Relaxed structures from a DFT study of these cases:
- an O vacancy with added N near the interface of amorphous Al2O3 on amorphous InGaZnO4
- an O vacancy near the interface of amorphous Al2O3 on amorphous InGaZnO4

They can include metastable forms and reference structures, such as a clean host or a free molecule. Learned potentials proposed many of the starting structures, and made any amorphous part.

A periodic cell (Al52Ga20In20NO157Zn20, charge +1), relaxed in r2SCAN:
270
Lattice="11 0 0 0 11 0 0 0 25.6374" pbc="T T T"
O 7.59 9.483 0.232
O 0.304 9.916 0.237
Ga 8.291 3.787 0.349
In 2.565 3.946 0.507
O 5.688 7.154 0.617
Zn 3.559 0.552 0.72
Zn 7.041 0.278 0.766
Ga 5.678 5.289 1.108
O 8.949 5.362 1.117
In 3.574 7.511 1.081
O 1.402 7.725 1.133
In 9.435 9.096 1.053
O 5.839 3.243 1.196
In 10.952 6.152 1.216
O 3.825 5.387 1.315
O 9.087 2.681 1.616
O 3.356 9.799 1.583
O 0.406 0.971 1.749
O 3.082 2.214 1.658
Zn 10.988 2.893 1.66
Zn 1.479 9.648 1.855
O 0.928 4.465 2.192
O 5.826 0.284 2.373
O 8.773 10.64 2.414
O 9.641 7.562 2.538
Ga 5.789 2.119 2.592
O 6.376 5.552 2.881
Zn 8.435 5.833 2.99
Ga 10.353 0.303 3.087
O 4.298 7.687 3.082
Ga 2.829 2.024 3.452
Zn 8.85 2.881 3.522
O 0.382 9.73 3.488
In 4.272 9.866 3.491
O 1.027 6.706 3.685
O 7.165 2.089 3.819
O 4.58 2.675 3.902
Zn 4.97 4.689 3.999
Ga 1.317 4.863 3.987
Ga 10.728 7.985 3.981
O 2.889 0.341 4.121
In 7.362 10.917 4.123
Zn 2.856 7.106 4.246
O 9.358 4.552 4.265
In 6.019 7.31 4.309
O 1.613 2.994 4.377
O 10.094 1.463 4.482
O 6.021 9.372 4.468
O 3.182 5.182 4.571
O 7.928 6.873 4.978
Zn 1.598 10.19 5.029
O 2.938 8.818 5.105
O 8.767 10.044 5.439
Ga 5.676 2.409 5.521
O 6.153 4.21 5.535
Zn 0.1 2.952 5.674
O 10.648 8.117 5.779
O 6.541 0.866 5.912
O 0.828 4.902 5.9
In 8.258 4.967 5.964
O 5.042 6.804 6.128
In 2.761 4.04 6.398
In 9.758 0.53 6.466
O 4.096 2.311 6.588
In 8.656 8.223 6.578
Zn 0.262 6.518 6.747
O 0.814 10.738 6.718
In 3.838 8.266 6.921
O 9.683 2.614 7.01
Zn 2.687 0.919 7.121
O 1.456 2.519 7.19
O 4.094 10.374 7.292
Zn 5.624 5.378 7.384
O 9.38 6.28 7.383
O 1.723 7.662 7.594
In 6.316 10.768 7.618
O 7.392 4.416 7.787
O 7.012 8.762 7.761
Ga 0.792 9.274 7.874
O 3.974 4.495 8.034
O 8.397 0.377 8.096
In 8.047 2.521 8.471
Ga 4.383 2.692 8.544
O 6.044 1.842 8.587
O 10.086 9.014 8.582
In 0.209 3.017 8.822
Zn 8.503 5.484 9.015
O 4.158 8.291 9.029
O 3.302 1.14 9.133
Ga 3.845 10.191 9.2
O 5.908 6.077 9.292
O 1.921 9.735 9.339
O 10.925 1.064 9.505
O 9.377 3.766 9.625
Zn 2.238 7.585 9.562
In 6.277 8.117 9.631
O 5.688 10.327 9.742
In 9.327 10.878 9.93
O 1.693 3.844 9.998
Zn 1.611 0.475 10.135
Ga 9.969 7.853 10.085
O 8.302 7.025 10.215
Ga 4.668 5.242 10.346
O 0.478 6.891 10.339
O 4.537 3.38 10.362
Zn 6.099 1.185 10.461
O 8.04 1.446 10.55
O 3.185 6.388 10.756
Ga 2.89 2.941 11.171
O 9.736 9.327 11.248
In 1.248 5.31 11.554
O 2.126 1.374 11.715
In 9.085 2.833 11.691
O 3.389 9.343 11.817
Zn 7.488 6.226 11.931
O 5.897 8.413 11.93
O 5.397 5.863 12.044
Ga 4.21 7.484 11.966
O 5.212 1.151 12.112
O 10.815 3.789 12.131
O 7.908 4.439 12.41
Zn 5.028 10.265 12.419
O 2.854 4.189 12.493
O 10.088 1.149 12.778
Ga 9.783 8.852 13.022
Ga 0.915 1.273 13.081
O 8.305 7.647 13.191
O 0.548 8.227 13.347
Ga 2.268 9.119 13.287
Zn 4.303 4.929 13.44
O 3.25 7.326 13.502
Ga 5.912 1.875 13.606
O 0.705 5.542 13.654
O 7.732 2.193 13.801
Ga 6.707 8.367 13.757
Al 10.948 4.001 13.875
O 1.443 10.723 13.907
O 6.303 10.108 14.04
Al 7.68 4.032 14.111
O 0.965 2.633 14.296
O 5.675 3.673 14.255
O 9.467 9.888 14.479
Al 0.676 6.953 14.594
In 9.25 1.002 14.757
O 9.421 3.934 14.814
N 4.833 1.163 15.009
O 7.37 5.567 15.046
O 3.069 9.223 15.067
Al 3.619 7.522 15.323
O 5.724 7.631 15.252
O 4.114 5.706 15.354
O 10.194 7.194 15.494
Al 1.898 10.405 15.639
Al 6.068 10.93 15.645
Al 4.749 3.076 15.81
O 1.951 6.792 15.757
O 3.032 3.432 15.858
Al 5.793 5.833 15.933
Al 9.807 8.932 15.92
Al 8.651 6.445 15.974
Al 1.346 2.562 16.055
Al 2.427 5.081 16.127
O 7.79 0.231 16.173
O 2.118 0.998 16.259
O 8.215 8.209 16.332
O 10.46 1.892 16.355
O 0.652 4.284 16.359
O 0.384 9.637 16.377
O 5.412 1.564 16.455
Al 9.798 3.587 16.648
O 5.693 4.236 16.844
O 5.52 9.746 16.845
Al 6.569 8.29 16.971
O 8.042 2.795 17.166
O 8.881 5.152 17.181
O 3.924 7.683 17.297
O 6.63 6.49 17.426
Al 7.27 4.297 17.617
O 2.628 10.114 17.615
Al 7.888 1.128 17.692
Al 4.138 9.339 17.848
O 2.552 5.237 17.893
Al 2.396 0.961 18.026
O 1.445 2.54 18.056
Al 0.897 9.54 18.092
Al 2.741 6.894 18.368
O 10.225 3.483 18.522
Al 1.092 4.324 18.49
O 1.37 7.946 18.638
O 6.546 0.54 18.707
O 9.309 0.788 18.732
Al 10.835 1.807 18.726
O 10.175 9.077 18.678
O 6.857 8.56 18.753
O 0.867 0.187 18.878
O 0.069 5.743 18.863
O 3.699 1.292 19.084
Al 7.23 6.813 19.148
O 7.473 4.689 19.333
Al 9.437 5.015 19.259
Al 10.673 7.416 19.32
O 8.937 6.8 19.429
Al 5.305 1.469 19.571
O 4.55 9.293 19.627
Al 9.425 10.303 19.703
Al 6.375 9.956 19.809
O 3.493 6.741 19.977
O 1.821 4.276 20.31
O 6 6.366 20.352
O 0.444 1.902 20.496
O 6.11 2.742 20.531
O 7.947 10.27 20.6
Al 4.888 7.694 20.728
Al 0.919 0.192 20.796
Al 6.204 4.596 20.79
O 5.414 0.289 20.926
O 2.137 9.877 20.887
O 9.81 4.663 20.983
Al 2.959 5.437 21.026
O 0.119 7.456 21.04
O 10.414 10.353 21.134
Al 3.894 10.135 21.233
Al 1.312 3.033 21.46
O 6.181 8.782 21.464
O 4.393 4.511 21.58
Al 0.106 5.756 21.839
Al 1.64 8.174 21.792
Al 6.651 1.635 21.936
O 3.671 8.369 21.993
O 1.9 6.314 22.155
Al 7.565 9.611 22.191
O 8.304 2.326 22.327
O 7.206 4.846 22.314
O 2.727 2.394 22.415
Al 8.886 4.205 22.429
O 0.968 0.46 22.602
O 0.538 4.012 22.68
Al 4.147 3.343 22.902
Al 10.58 10.239 22.936
O 3.873 10.898 22.904
O 6.936 0.088 23.036
O 9.042 9.072 23.032
O 9.814 5.931 23.105
O 5.62 2.398 23.169
Al 2.459 0.854 23.337
O 0.768 8.856 23.283
O 5.027 6.443 23.462
Al 4.168 7.911 23.642
Al 6.567 5.754 23.709
Al 9.284 7.444 23.785
Al 5.359 10.832 23.874
Al 8.77 1.781 23.957
O 9.345 3.577 24.235
O 7.58 7.148 24.202
O 9.995 0.531 24.253
O 5.386 9.102 24.279
Al 0.127 3.976 24.362
O 4.032 3.472 24.669
O 2.837 8.032 24.746
O 2.162 0.571 25.004
Al 1.055 8.384 25.026
Al 5.714 2.668 25.051
O 6.67 4.599 25.093
O 7.52 1.975 25.215
O 1.002 5.191 25.247
O 10.276 7.665 25.24
Al 6.589 8.214 25.235
O 5.225 0.838 25.314
O 0.596 2.6 25.358
Al 0.459 0.758 25.534

A periodic cell (Al52Ga20In20NO157Zn20, charge +3), relaxed in r2SCAN:
270
Lattice="11 0 0 0 11 0 0 0 25.6374" pbc="T T T"
O 7.565 9.503 0.241
Ga 8.298 3.74 0.3
O 0.273 9.937 0.253
In 2.576 3.955 0.509
O 5.666 7.199 0.61
Zn 6.966 0.275 0.74
Zn 3.568 0.532 0.69
O 8.975 5.323 1.042
In 9.401 9.11 1.038
Ga 5.69 5.321 1.055
In 3.577 7.528 1.098
O 5.866 3.265 1.181
In 10.946 6.161 1.159
O 1.403 7.736 1.157
O 3.839 5.389 1.377
O 9.069 2.668 1.639
Zn 10.963 2.926 1.648
O 3.126 2.192 1.683
O 3.271 9.892 1.714
O 0.407 0.997 1.764
Zn 1.403 9.646 1.869
O 0.914 4.499 2.179
O 5.761 0.296 2.401
O 8.701 10.648 2.444
Ga 5.668 2.137 2.544
O 9.562 7.556 2.514
O 6.37 5.643 2.847
Zn 8.388 5.826 2.848
Ga 10.279 0.364 3.041
O 4.28 7.763 3.116
Ga 2.792 2.042 3.461
Zn 8.76 2.929 3.51
O 0.262 9.747 3.48
In 4.167 9.943 3.59
O 0.945 6.741 3.721
O 7.051 2.136 3.813
O 4.531 2.744 3.894
Zn 4.898 4.779 3.882
Ga 1.256 4.904 3.973
Ga 10.604 7.985 3.976
In 7.303 10.97 4.114
O 9.274 4.619 4.218
Zn 2.783 7.152 4.187
O 1.568 3.038 4.333
In 5.994 7.418 4.314
O 2.826 0.471 4.447
O 9.996 1.478 4.481
O 3.128 5.24 4.556
O 5.9 9.515 4.63
O 7.883 7.039 5.02
Zn 1.389 10.142 5.036
O 2.811 8.857 5.09
Ga 5.775 2.541 5.425
O 6.122 4.365 5.453
O 8.591 10.059 5.532
Zn 0.098 2.903 5.61
O 10.586 8.153 5.786
O 0.771 4.892 5.907
In 8.183 5.129 5.882
O 6.821 1.154 6.08
O 5.016 6.893 6.139
In 2.733 4.079 6.35
In 9.638 0.528 6.454
O 4.198 2.394 6.526
Zn 2.823 0.957 6.583
Zn 0.222 6.528 6.722
In 8.621 8.253 6.656
O 0.623 10.729 6.716
In 3.729 8.29 6.874
O 9.754 2.584 7.022
O 1.51 2.443 7.094
O 4.121 10.455 7.156
Zn 5.54 5.429 7.347
O 9.344 6.307 7.407
O 1.647 7.691 7.61
In 6.313 10.823 7.567
O 7.337 4.512 7.712
O 7.008 8.863 7.859
Ga 0.682 9.28 7.864
O 3.914 4.527 8.009
In 7.96 2.597 8.179
O 8.369 0.473 8.281
Ga 4.31 2.718 8.47
O 6.025 1.903 8.593
In 0.194 2.939 8.713
O 10.011 9.032 8.674
Zn 8.445 5.483 9.017
O 4.053 8.386 8.963
Ga 3.722 10.331 9.002
O 3.267 1.225 9.144
O 5.86 6.111 9.304
O 1.844 9.852 9.257
O 9.247 3.637 9.569
Zn 2.224 7.659 9.592
In 6.144 8.148 9.6
O 5.508 10.379 9.762
O 10.733 1.248 9.921
O 1.634 3.789 9.94
Zn 1.513 0.543 10.1
In 9.239 10.825 10.053
Ga 9.934 7.833 10.162
O 4.543 3.371 10.331
O 8.294 6.958 10.291
Zn 5.976 1.347 10.383
Ga 4.69 5.225 10.403
O 0.487 6.92 10.362
O 3.201 6.383 10.742
Ga 2.877 2.901 11.087
O 7.86 1.082 11.264
O 9.742 9.294 11.353
In 9.308 2.719 11.536
In 1.237 5.301 11.49
O 2.2 1.314 11.712
O 3.142 9.169 11.763
Zn 4.665 10.293 11.765
Zn 7.509 6.133 12.002
Ga 4.169 7.468 11.979
O 5.763 8.547 11.971
O 5.256 1.022 12.1
O 5.404 5.853 12.112
O 10.904 3.779 12.169
O 2.836 4.162 12.407
O 8.023 4.302 12.376
O 10.185 1.166 12.914
Ga 6.856 0.979 12.967
Ga 1.032 1.243 13.12
Ga 9.781 8.841 13.141
O 8.238 7.698 13.216
O 0.549 8.206 13.434
Ga 2.227 9.1 13.371
Zn 3.944 5.177 13.48
O 3.294 7.232 13.553
O 0.829 5.535 13.676
Ga 6.651 8.504 13.687
Al 0.157 3.957 13.91
O 7.796 2.145 14.032
O 1.549 10.736 14.008
Al 8.06 3.943 14.075
O 6.605 10.383 14.058
O 5.37 2.024 14.417
O 1.129 2.577 14.355
O 9.553 9.883 14.615
Al 0.698 6.919 14.662
O 9.638 3.843 14.843
In 9.493 1 14.929
O 7.429 5.397 14.964
O 3.173 9.213 15.067
O 5.795 7.653 15.177
O 4.197 5.679 15.355
Al 3.691 7.514 15.372
N 5.321 1.579 15.558
O 10.221 7.166 15.566
O 2.018 6.792 15.791
Al 2.052 10.423 15.752
Al 6.378 10.904 15.761
O 3.073 3.476 15.906
Al 5.879 5.742 15.852
Al 8.636 6.45 16.017
Al 1.461 2.528 16.147
Al 9.908 8.92 16.085
Al 2.403 5.086 16.2
O 7.973 0.267 16.339
O 2.373 1.026 16.349
O 0.722 4.277 16.34
O 8.249 8.225 16.338
O 0.532 9.641 16.41
O 10.637 1.883 16.483
Al 4.498 2.943 16.705
Al 9.949 3.606 16.713
O 5.801 4.131 16.769
O 5.579 9.736 16.758
Al 6.598 8.236 16.946
O 8.948 5.112 17.142
O 8.121 2.76 17.217
O 6.737 6.418 17.309
O 4.031 7.656 17.308
Al 7.36 4.269 17.625
O 2.786 10.134 17.674
Al 7.948 1.151 17.881
O 2.628 5.227 17.944
Al 4.267 9.305 17.888
O 4.27 2.024 18.126
O 1.574 2.564 18.137
Al 1.027 9.562 18.14
Al 2.648 1.036 18.256
Al 2.821 6.893 18.419
O 10.315 3.489 18.553
Al 1.19 4.317 18.643
O 1.43 7.926 18.597
O 10.236 9.08 18.589
O 6.476 0.527 18.652
O 6.794 8.504 18.712
O 9.383 0.811 18.823
Al 10.93 1.797 18.752
O 0.934 0.205 18.858
O 0.133 5.734 18.873
Al 7.252 6.783 19.156
O 7.51 4.724 19.318
Al 9.492 5.029 19.277
O 8.979 6.816 19.335
Al 10.733 7.414 19.299
Al 5.129 1.475 19.595
O 4.604 9.318 19.658
Al 9.52 10.277 19.699
Al 6.415 9.949 19.847
O 3.367 0.783 19.974
O 3.516 6.757 20.031
O 5.994 6.369 20.334
O 1.884 4.273 20.376
O 0.489 1.907 20.511
O 6.035 2.788 20.494
O 8.03 10.174 20.537
Al 1.016 0.188 20.772
Al 6.182 4.609 20.808
Al 4.916 7.736 20.815
O 2.037 9.704 20.839
O 5.643 0.327 20.942
O 9.807 4.702 20.991
O 0.123 7.439 21.028
Al 3.748 10.331 21.048
Al 2.982 5.473 21.109
O 10.475 10.372 21.124
Al 1.331 3.021 21.513
O 6.275 8.755 21.477
O 4.412 4.554 21.649
Al 1.654 8.166 21.797
Al 6.648 1.656 21.858
Al 0.1 5.771 21.872
O 3.675 8.392 22.011
O 1.886 6.319 22.206
Al 7.636 9.627 22.178
O 8.296 2.352 22.27
O 7.21 4.865 22.311
Al 8.886 4.197 22.429
O 2.717 2.459 22.52
O 1.048 0.44 22.575
O 0.502 4.013 22.677
O 3.9 10.953 22.809
Al 4.168 3.361 22.937
Al 10.636 10.244 22.913
O 9.096 9.083 23.032
O 7.057 0.123 23.063
O 9.815 5.933 23.138
O 5.626 2.374 23.159
Al 2.503 0.87 23.345
O 0.784 8.848 23.3
O 5.047 6.514 23.488
Al 4.168 7.983 23.647
Al 6.58 5.792 23.696
Al 9.298 7.46 23.791
Al 5.394 10.885 23.777
Al 8.715 1.71 23.886
O 10.029 0.55 24.213
O 9.34 3.539 24.22
O 7.593 7.179 24.212
O 5.391 9.172 24.263
Al 0.115 3.971 24.36
O 4.072 3.497 24.704
O 2.86 8.098 24.797
O 2.163 0.558 25.005
Al 5.732 2.675 25.038
Al 1.063 8.411 25.034
O 6.674 4.627 25.078
O 7.521 1.98 25.203
O 1.024 5.187 25.23
Al 6.569 8.247 25.203
O 5.227 0.837 25.286
O 10.284 7.678 25.257
O 0.616 2.614 25.379
Al 0.457 0.775 25.52

A periodic cell (Al52Ga20In20NO157Zn20, charge +3), relaxed in r2SCAN:
270
Lattice="11 0 0 0 11 0 0 0 25.6374" pbc="T T T"
O 7.566 9.505 0.235
Ga 8.304 3.741 0.3
O 0.275 9.942 0.256
In 2.582 3.959 0.51
O 5.678 7.209 0.634
Zn 6.965 0.276 0.735
Zn 3.569 0.537 0.688
O 8.985 5.326 1.038
In 9.401 9.113 1.036
Ga 5.696 5.325 1.055
In 3.581 7.53 1.104
O 5.868 3.263 1.181
In 10.951 6.166 1.155
O 1.405 7.74 1.161
O 3.846 5.39 1.382
O 9.069 2.674 1.644
O 3.126 2.196 1.686
Zn 10.966 2.933 1.65
O 3.27 9.9 1.718
O 0.407 1.003 1.764
Zn 1.403 9.648 1.874
O 0.916 4.508 2.183
O 5.765 0.3 2.398
O 8.703 10.648 2.447
Ga 5.673 2.139 2.548
O 9.565 7.56 2.515
O 6.376 5.645 2.849
Zn 8.392 5.829 2.841
Ga 10.28 0.368 3.041
O 4.275 7.769 3.125
Ga 2.796 2.049 3.465
Zn 8.76 2.933 3.515
O 0.265 9.754 3.487
In 4.166 9.951 3.592
O 0.949 6.752 3.735
O 7.052 2.132 3.825
O 4.536 2.749 3.899
Zn 4.898 4.784 3.879
Ga 1.261 4.914 3.976
Ga 10.602 7.992 3.982
In 7.304 10.972 4.119
O 9.27 4.628 4.218
Zn 2.784 7.164 4.209
O 1.571 3.048 4.335
In 5.993 7.425 4.314
O 2.829 0.481 4.457
O 9.999 1.484 4.48
O 3.133 5.248 4.562
O 5.896 9.524 4.634
O 7.879 7.057 5.031
Zn 1.389 10.151 5.045
O 2.818 8.874 5.105
Ga 5.782 2.553 5.434
O 6.121 4.378 5.452
O 8.587 10.066 5.537
Zn 0.105 2.91 5.611
O 10.581 8.164 5.792
O 0.775 4.901 5.914
In 8.179 5.144 5.88
O 6.835 1.183 6.116
O 5.021 6.91 6.147
In 2.739 4.092 6.358
In 9.637 0.538 6.451
O 4.207 2.407 6.537
Zn 2.835 0.966 6.588
Zn 0.22 6.54 6.721
In 8.614 8.267 6.67
O 0.619 10.736 6.725
In 3.748 8.318 6.887
O 9.762 2.594 7.02
O 1.519 2.45 7.096
O 4.13 10.476 7.185
Zn 5.541 5.447 7.356
O 9.341 6.321 7.409
O 1.655 7.702 7.612
In 6.313 10.857 7.615
O 7.335 4.521 7.71
O 7.018 8.894 7.903
Ga 0.688 9.288 7.873
O 3.917 4.538 8.022
In 7.96 2.606 8.171
O 8.382 0.487 8.283
Ga 4.309 2.73 8.481
O 6.029 1.924 8.634
In 0.198 2.951 8.707
O 10.017 9.034 8.687
Zn 8.443 5.493 9.014
O 4.062 8.403 8.977
Ga 3.724 10.345 9.037
O 3.263 1.246 9.16
O 5.867 6.127 9.308
O 1.844 9.864 9.268
O 9.253 3.651 9.558
Zn 2.232 7.641 9.581
In 6.144 8.166 9.636
O 5.489 10.425 9.815
O 10.728 1.27 9.941
O 1.621 3.808 9.948
In 9.254 10.816 10.039
Zn 1.511 0.559 10.099
Ga 9.94 7.83 10.177
O 8.312 6.936 10.316
Zn 5.932 1.422 10.443
O 4.536 3.377 10.352
Ga 4.701 5.236 10.41
O 0.496 6.921 10.363
O 3.217 6.396 10.748
Ga 2.854 2.919 11.1
O 7.89 1.076 11.249
O 9.739 9.296 11.36
In 9.337 2.729 11.511
In 1.216 5.308 11.516
O 2.183 1.325 11.719
O 3.174 9.206 11.778
Zn 4.68 10.35 11.842
Zn 7.536 6.082 12.02
Ga 4.181 7.496 11.972
O 5.782 8.559 11.966
O 5.424 5.859 12.114
O 5.325 1.069 12.203
O 10.914 3.767 12.204
O 2.825 4.18 12.418
O 7.998 4.225 12.392
Ga 6.984 0.898 12.933
O 10.127 1.182 12.946
Ga 0.997 1.238 13.115
Ga 9.791 8.836 13.148
O 8.27 7.658 13.218
O 0.559 8.199 13.417
Ga 2.224 9.108 13.361
Zn 3.947 5.208 13.462
O 3.303 7.23 13.54
O 0.782 5.545 13.669
Ga 6.683 8.467 13.677
Al 0.147 3.957 13.966
O 6.717 10.332 14.038
O 1.512 10.726 13.992
Al 8 3.877 14.098
O 7.589 2.102 14.168
O 1.11 2.551 14.353
O 4.382 1.053 14.577
O 9.57 9.887 14.614
Al 0.701 6.926 14.661
O 9.59 3.741 14.839
O 7.438 5.397 14.937
In 9.488 1.016 14.966
O 3.148 9.204 15.058
O 5.801 7.637 15.159
O 4.199 5.675 15.348
Al 3.69 7.514 15.362
N 5.171 1.379 15.457
O 10.229 7.174 15.564
Al 2.028 10.418 15.732
Al 6.441 10.906 15.726
Al 5.887 5.745 15.827
O 2.025 6.783 15.779
O 3.082 3.463 15.879
Al 8.644 6.449 15.985
Al 1.46 2.531 16.133
Al 9.901 8.925 16.087
O 0.705 4.278 16.222
Al 2.41 5.072 16.18
O 8.245 8.214 16.322
O 8.025 0.236 16.369
O 2.292 1.008 16.357
O 0.528 9.631 16.408
O 10.64 1.884 16.529
Al 4.562 2.902 16.56
Al 9.942 3.601 16.714
O 5.836 4.109 16.697
O 5.607 9.739 16.726
Al 6.599 8.228 16.934
O 8.953 5.115 17.117
O 8.135 2.761 17.24
O 6.727 6.406 17.301
O 4.038 7.664 17.291
Al 7.364 4.277 17.608
O 2.799 10.136 17.66
Al 7.974 1.148 17.89
O 2.606 5.231 17.924
Al 4.286 9.318 17.858
O 4.337 1.962 17.988
O 1.6 2.596 18.123
Al 1.039 9.573 18.131
Al 2.66 1.043 18.206
Al 2.82 6.899 18.396
O 10.342 3.511 18.546
O 1.438 7.94 18.596
O 10.242 9.09 18.586
O 6.508 0.515 18.652
Al 10.948 1.804 18.721
Al 1.207 4.323 18.685
O 6.795 8.499 18.701
O 9.4 0.824 18.844
O 0.951 0.214 18.852
O 0.147 5.746 18.88
Al 7.256 6.779 19.148
O 7.513 4.738 19.304
Al 9.503 5.041 19.272
O 8.986 6.823 19.326
Al 10.743 7.428 19.298
Al 5.157 1.488 19.531
O 4.609 9.335 19.639
Al 9.529 10.282 19.701
Al 6.426 9.948 19.834
O 3.402 0.843 19.912
O 3.518 6.755 20.006
O 5.997 6.38 20.333
O 1.902 4.277 20.391
O 0.505 1.921 20.492
O 6.035 2.798 20.467
O 8.037 10.17 20.535
Al 1.015 0.202 20.766
Al 6.183 4.62 20.803
Al 4.906 7.753 20.791
O 5.631 0.338 20.917
O 2.082 9.751 20.851
O 9.814 4.714 20.986
O 0.143 7.461 21.026
Al 3.788 10.413 21.003
Al 2.993 5.49 21.112
O 10.49 10.367 21.121
Al 1.337 3.02 21.519
O 6.265 8.767 21.469
O 4.421 4.569 21.652
Al 6.64 1.664 21.845
Al 1.685 8.187 21.797
Al 0.107 5.787 21.87
O 3.668 8.339 22.015
O 1.886 6.321 22.207
Al 7.634 9.627 22.174
O 8.294 2.354 22.264
O 7.217 4.87 22.306
Al 8.894 4.201 22.422
O 2.727 2.463 22.521
O 1.039 0.469 22.572
O 0.497 4.012 22.675
O 3.905 10.958 22.792
Al 4.173 3.374 22.939
Al 10.641 10.252 22.911
O 7.044 0.124 23.047
O 9.097 9.088 23.029
O 9.821 5.941 23.134
O 5.633 2.392 23.151
Al 2.505 0.869 23.34
O 0.799 8.867 23.299
O 5.048 6.489 23.549
Al 6.592 5.785 23.701
Al 4.168 7.961 23.651
Al 9.301 7.466 23.789
Al 5.391 10.873 23.773
Al 8.716 1.716 23.881
O 10.027 0.552 24.213
O 9.341 3.542 24.216
O 7.598 7.18 24.213
O 5.388 9.162 24.258
Al 0.118 3.972 24.359
O 4.077 3.498 24.707
O 2.864 8.098 24.805
O 2.165 0.556 25
Al 5.735 2.673 25.035
Al 1.069 8.42 25.033
O 6.688 4.625 25.086
O 7.524 1.978 25.201
O 1.029 5.187 25.229
Al 6.568 8.244 25.203
O 5.226 0.835 25.276
O 10.291 7.685 25.252
O 0.616 2.616 25.381
Al 0.459 0.778 25.52
